Trigonal CdInBiTe from first principles

CdInBiTe was derived from CdInSbTe (R3m; itself a constructed crystal) by replacing Sb by Bi.

The geometry is from PBEsol (VASP, 450 eV cutoff) under symmetry constraints. Values from the hybrid HSE06 (VASP), the machine-learned potential SevenNet-0+D3(BJ) and r2SCAN (VASP) follow a separate relaxation.

Computing times, on virtual CPUs of a shared Intel Xeon server
Method | k-points | One run
PBEsol (VASP) | 8×8×8 | 76 s on 1 CPU
r2SCAN (VASP) | 8×8×8 | 3.3 min on 1 CPU
PBEsol0 (VASP) | 4×4×4 | 1.8 min on 16 CPUs
HSE06 (VASP) | 4×4×4 | 1.9 min on 16 CPUs
SevenNet-0+D3(BJ) | n/a | under 1 s on 1 CPU
One run is the wall time to compute the 4-atom cell from scratch, at fixed geometry with those k-points, plus any analysis of its bands, orbitals and charges, which differs between methods. Semilocal runs correct the energies, forces and stresses of PBEsol0 (VASP) and HSE06 (VASP) for a coarse k-mesh, and a single run's time leaves them out.

The crystal is trigonal (R3m). Its primitive cell in extended XYZ format, in Å:
4
Lattice="4.6767 0 0 -2.3383 -4.0501 0 0 2.7001 -7.6343" pbc="T T T"
Cd 2.338 -1.35 -7.572
In 0 -2.7 -3.782
Bi 0 0 -2.804
Te 2.338 1.35 -6.639

Formation energy (eV/atom): PBEsol gives −0.138, HSE06 gives −0.306, SevenNet-0+D3(BJ) gives −0.131, r2SCAN gives −0.299
Volume per atom (Å³): PBEsol gives 36.15, HSE06 gives 36.99, SevenNet-0+D3(BJ) gives 36.70, r2SCAN gives 37.00
Bulk modulus (GPa): PBEsol gives 38, SevenNet-0+D3(BJ) gives 39
Shear modulus (GPa): PBEsol gives 15, SevenNet-0+D3(BJ) gives 8
Debye temperature from elasticity (K): PBEsol gives 152, SevenNet-0+D3(BJ) gives 116
Highest TO phonon at Γ (cm⁻¹): PBEsol gives 150, SevenNet-0+D3(BJ) gives 149

It has no band gap in PBEsol. It has none in HSE06 either.

At 0 K, PBEsol finds no imaginary vibration at the zone centre.